Relaxed structures from a DFT study of these cases:
- the reaction O-H* + benzaldehyde → O-(benzaldehyde·H)* on amorphous HfO2 with 6.7 OH per nm²
- the reaction benzaldehyde → benzaldehyde* (bound by its C and its O) on amorphous HfO2 with 6.7 OH per nm²
- benzaldehyde adsorbed on amorphous HfO2 with 6.7 OH per nm²

They can include metastable forms and reference structures, such as a clean host or a free molecule. Learned potentials proposed many of the starting structures, and made any amorphous part.

A slab (C7H20Hf28O64), relaxed in r2SCAN+rVV10 with the first 49 atoms held:
119
Lattice="11.0452 0 0 -0.3012 10.8186 0 0 0 35" pbc="T T F"
H 3.936 6.808 6
O 4.147 7.473 6.655
H 0.503 1.544 7.021
H 2.618 3.776 7.005
O 1.034 0.885 7.479
O 1.971 3.436 7.627
H 6.892 8.544 7.691
O 1.544 9.102 7.869
O 9.528 8.735 8.066
Hf 3.057 7.979 8.209
H 4.377 10.627 8.22
O 2.018 6.307 8.3
O 4.565 9.685 8.311
O 6.901 8.257 8.61
Hf -0.088 9.996 8.559
O 10.165 4.413 8.75
Hf 2.333 1.742 8.914
O 4.261 1.958 8.916
Hf 1.026 4.792 8.981
H 6.879 6.044 8.958
O 9.872 0.572 9.287
O 6.962 5.309 9.578
O 7.571 2.533 9.751
Hf 8.725 8.243 9.782
O 1.72 0.124 9.932
Hf 5.617 9.168 10.042
O 1.548 3.061 10.13
Hf 8.717 4.309 10.109
O 3.958 7.954 10.117
Hf 5.618 2.347 10.356
O 9.403 6.454 10.389
O 10.53 9.066 10.431
O 5.564 0.263 10.567
Hf 8.797 1.012 10.78
O 7.66 9.826 10.836
O 0.983 5.385 10.872
O 5.046 4.194 10.951
O 6.887 7.56 10.973
O 9.74 2.813 11.216
Hf 6.206 5.764 11.69
O 1.466 8.172 11.661
Hf 0.733 10.249 11.7
Hf -0.152 6.857 11.828
Hf 0.517 3.438 11.92
O 7.726 4.499 11.956
O 4.279 2.079 12.061
O 6.846 1.814 12.203
Hf 3.387 7.977 12.179
O 5.192 9.052 12.168
O 9.974 0.158 12.243
O 0.988 1.483 12.346
O 4.171 6.111 12.328
O 2.792 10.164 12.544
Hf 5.183 0.304 12.643
O 10.3 5.036 12.598
Hf 4.025 4.001 12.763
O 9.401 8.089 12.799
Hf 7.374 8.715 12.76
O 2.084 3.874 13.169
O 6.729 6.893 13.473
O 6.687 10.459 13.533
Hf 7.477 3.113 13.612
O 5.77 4.246 13.606
O 0.448 9.897 13.724
O 0.393 6.866 13.921
Hf 10.781 1.057 13.976
O 8.851 1.704 14.221
O -0.084 3.15 14.244
O 3.017 8.107 14.247
O 4.387 0.178 14.507
Hf 10.227 5.146 14.583
Hf 10.155 8.585 14.748
Hf 2.241 10.075 14.745
O 8.282 4.693 14.804
H 5.805 4.851 14.918
O 7.947 8.76 14.864
O 3.207 5.205 15.021
O 1.548 1.227 15.091
O 6.53 1.863 15.065
Hf 7.935 0.146 15.226
Hf 1.858 3.318 15.162
O 3.887 2.859 15.313
Hf 7.425 6.688 15.371
Hf 1.928 6.8 15.378
O 9.655 10.509 15.389
O 9.462 6.828 15.626
O 0.747 5.046 15.828
O 5.894 5.286 15.845
O 0.987 8.61 15.867
Hf 4.923 1.303 16.075
O 6.108 10.6 16.642
O 3.097 10.65 16.695
Hf 4.191 4.66 16.79
H 5.988 9.664 16.88
O 8.487 1.506 17.025
O 6.65 7.589 16.991
O 2.966 6.452 17.176
O 2.349 3.598 17.257
H 7.792 3.906 17.438
H 2.499 10.669 17.446
H 10.43 1.233 17.499
C 9.533 1.875 17.55
H 6.032 7.074 17.534
O 5.059 2.792 17.606
H 1.684 4.215 17.59
C 8.661 4.137 18.047
H 3.193 6.921 17.982
C 9.659 3.163 18.207
H 5.636 2.806 18.37
O 4.926 5.521 18.488
H 8.093 6.167 18.462
C 8.835 5.389 18.612
C 10.813 3.446 18.943
H 0.538 2.69 19.042
H 5.611 5.132 19.034
C 9.992 5.667 19.341
C -0.071 4.698 19.518
H 10.128 6.654 19.765
H 0.823 4.924 20.086

A slab (C7H20Hf28O64), relaxed in r2SCAN+rVV10 with the first 49 atoms held:
119
Lattice="11.0452 0 0 -0.3012 10.8186 0 0 0 35" pbc="T T F"
H 3.936 6.808 6
O 4.146 7.474 6.655
H 0.503 1.544 7.021
H 2.618 3.776 7.006
O 1.034 0.885 7.479
O 1.971 3.436 7.627
H 6.892 8.544 7.691
O 1.544 9.102 7.87
O 9.528 8.735 8.066
Hf 3.057 7.979 8.209
H 4.377 10.627 8.22
O 2.018 6.307 8.3
O 4.565 9.685 8.312
O 6.901 8.256 8.61
Hf -0.088 9.996 8.558
O 10.165 4.413 8.75
Hf 2.333 1.742 8.914
O 4.261 1.958 8.916
Hf 1.026 4.792 8.981
H 6.879 6.044 8.958
O 9.872 0.572 9.287
O 6.962 5.309 9.578
O 7.57 2.533 9.751
Hf 8.725 8.243 9.782
O 1.72 0.124 9.932
Hf 5.617 9.168 10.042
O 1.548 3.061 10.13
Hf 8.717 4.309 10.109
O 3.958 7.954 10.117
Hf 5.618 2.347 10.356
O 9.403 6.454 10.39
O 10.53 9.066 10.431
O 5.564 0.263 10.567
Hf 8.797 1.012 10.78
O 7.66 9.826 10.836
O 0.983 5.385 10.872
O 5.046 4.194 10.951
O 6.887 7.56 10.973
O 9.74 2.813 11.216
Hf 6.206 5.764 11.69
O 1.466 8.172 11.661
Hf 0.732 10.249 11.7
Hf -0.152 6.857 11.828
Hf 0.517 3.438 11.92
O 7.726 4.499 11.956
O 4.279 2.08 12.061
O 6.846 1.814 12.203
Hf 3.387 7.977 12.179
O 5.192 9.052 12.168
O 9.954 0.166 12.263
O 0.979 1.478 12.339
O 4.175 6.113 12.329
O 2.803 10.177 12.548
Hf 5.152 0.3 12.642
O 10.297 5.035 12.593
Hf 7.388 8.701 12.736
Hf 4.02 4.004 12.754
O 9.41 8.091 12.782
O 2.09 3.858 13.173
O 6.741 6.884 13.459
O 6.691 10.458 13.482
Hf 7.466 3.115 13.621
O 5.755 4.225 13.623
O 0.451 9.906 13.724
O 0.391 6.864 13.912
Hf 10.789 1.07 13.994
O -0.068 3.158 14.242
O 3.016 8.11 14.238
O 8.859 1.739 14.258
O 4.422 0.194 14.538
Hf 10.225 5.146 14.578
Hf 10.161 8.598 14.747
O 8.278 4.694 14.809
O 7.952 8.762 14.82
Hf 2.25 10.089 14.75
H 5.788 4.901 14.904
O 3.201 5.201 15.016
Hf 7.92 0.125 15.136
O 1.566 1.229 15.077
O 6.562 1.829 15.14
Hf 1.876 3.328 15.183
O 3.887 2.834 15.368
Hf 7.426 6.717 15.364
Hf 1.919 6.808 15.368
O 9.636 10.52 15.386
O 9.464 6.837 15.616
O 0.746 5.047 15.829
O 5.874 5.368 15.812
O 0.982 8.614 15.853
Hf 4.914 1.3 16.154
O 6.286 10.527 16.665
O 3.104 10.603 16.671
Hf 4.198 4.74 16.801
H 6.236 9.554 16.832
O 6.622 7.698 16.926
H 7.548 3.547 16.978
H 10.014 3.363 17.091
O 2.945 6.498 17.164
O 2.384 3.62 17.286
O 5.267 3.024 17.515
H 6.03 7.2 17.511
H 2.589 10.559 17.48
H 1.719 4.197 17.68
C 8.017 3.011 17.794
C 9.402 2.897 17.856
H 3.167 6.975 17.967
H 6 0.437 18.408
O 5.24 1.04 18.512
O 4.919 5.655 18.47
C 5.722 2.418 18.657
C 7.23 2.408 18.772
H 0.041 2.092 18.917
C 10.007 2.19 18.887
H 5.673 5.287 18.936
H 5.236 2.818 19.555
C 7.838 1.719 19.822
C 9.221 1.607 19.877
H 7.226 1.254 20.589
H 9.686 1.058 20.686

A slab (C7H20Hf28O64), relaxed in r2SCAN+rVV10 with the first 49 atoms held:
119
Lattice="11.0452 0 0 -0.3012 10.8186 0 0 0 35" pbc="T T F"
H 3.936 6.808 6
O 4.146 7.474 6.655
H 0.503 1.544 7.021
H 2.618 3.776 7.006
O 1.034 0.885 7.479
O 1.971 3.436 7.627
H 6.892 8.544 7.691
O 1.544 9.102 7.87
O 9.528 8.735 8.066
Hf 3.057 7.979 8.209
H 4.377 10.627 8.22
O 2.018 6.307 8.3
O 4.565 9.685 8.312
O 6.901 8.256 8.61
Hf -0.088 9.996 8.558
O 10.165 4.413 8.75
Hf 2.333 1.742 8.914
O 4.261 1.958 8.916
Hf 1.026 4.792 8.981
H 6.879 6.044 8.958
O 9.872 0.572 9.287
O 6.962 5.309 9.578
O 7.57 2.533 9.751
Hf 8.725 8.243 9.782
O 1.72 0.124 9.932
Hf 5.617 9.168 10.042
O 1.548 3.061 10.13
Hf 8.717 4.309 10.109
O 3.958 7.954 10.117
Hf 5.618 2.347 10.356
O 9.403 6.454 10.39
O 10.53 9.066 10.431
O 5.564 0.263 10.567
Hf 8.797 1.012 10.78
O 7.66 9.826 10.836
O 0.983 5.385 10.872
O 5.046 4.194 10.951
O 6.887 7.56 10.973
O 9.74 2.813 11.216
Hf 6.206 5.764 11.69
O 1.466 8.172 11.661
Hf 0.732 10.249 11.7
Hf -0.152 6.857 11.828
Hf 0.517 3.438 11.92
O 7.726 4.499 11.956
O 4.279 2.08 12.061
O 6.846 1.814 12.203
Hf 3.387 7.977 12.179
O 5.192 9.052 12.168
O 9.955 0.165 12.263
O 0.979 1.478 12.338
O 4.175 6.113 12.329
O 2.804 10.178 12.549
Hf 5.15 0.3 12.643
O 10.297 5.035 12.594
Hf 7.387 8.701 12.735
Hf 4.02 4.004 12.757
O 9.41 8.091 12.782
O 2.09 3.859 13.172
O 6.742 6.884 13.459
O 6.691 10.458 13.481
Hf 7.468 3.116 13.62
O 5.758 4.226 13.623
O 0.452 9.906 13.723
O 0.39 6.865 13.912
Hf 10.79 1.07 13.993
O -0.068 3.157 14.24
O 3.016 8.111 14.238
O 8.86 1.74 14.257
O 4.425 0.192 14.54
Hf 10.225 5.146 14.578
Hf 10.162 8.598 14.746
O 8.279 4.693 14.809
O 7.952 8.761 14.819
Hf 2.251 10.089 14.751
H 5.79 4.902 14.903
O 3.202 5.205 15.013
Hf 7.92 0.125 15.134
O 1.567 1.229 15.076
O 6.564 1.831 15.143
Hf 1.877 3.326 15.182
O 3.888 2.834 15.359
Hf 7.427 6.719 15.365
Hf 1.919 6.809 15.366
O 9.635 10.52 15.384
O 9.465 6.838 15.616
O 0.748 5.047 15.827
O 5.875 5.37 15.812
O 0.982 8.616 15.852
Hf 4.917 1.301 16.155
O 6.287 10.529 16.664
O 3.103 10.608 16.673
Hf 4.197 4.746 16.799
H 6.235 9.557 16.832
O 6.62 7.702 16.924
H 7.54 3.526 16.966
H 10.007 3.415 17.142
O 2.942 6.501 17.163
O 2.386 3.622 17.284
O 5.254 3.027 17.512
H 6.027 7.205 17.51
H 2.584 10.566 17.48
H 1.719 4.2 17.674
C 8.004 3.04 17.815
C 9.39 2.97 17.916
H 3.162 6.979 17.966
H 6.027 0.459 18.415
O 5.256 1.047 18.513
O 4.918 5.659 18.468
C 5.706 2.436 18.663
C 7.21 2.466 18.806
H 5.675 5.295 18.932
C 9.988 2.336 18.998
H 0.023 2.275 19.061
H 5.195 2.825 19.552
C 7.811 1.851 19.906
C 9.195 1.783 19.998
H 7.193 1.413 20.683
H 9.655 1.296 20.849
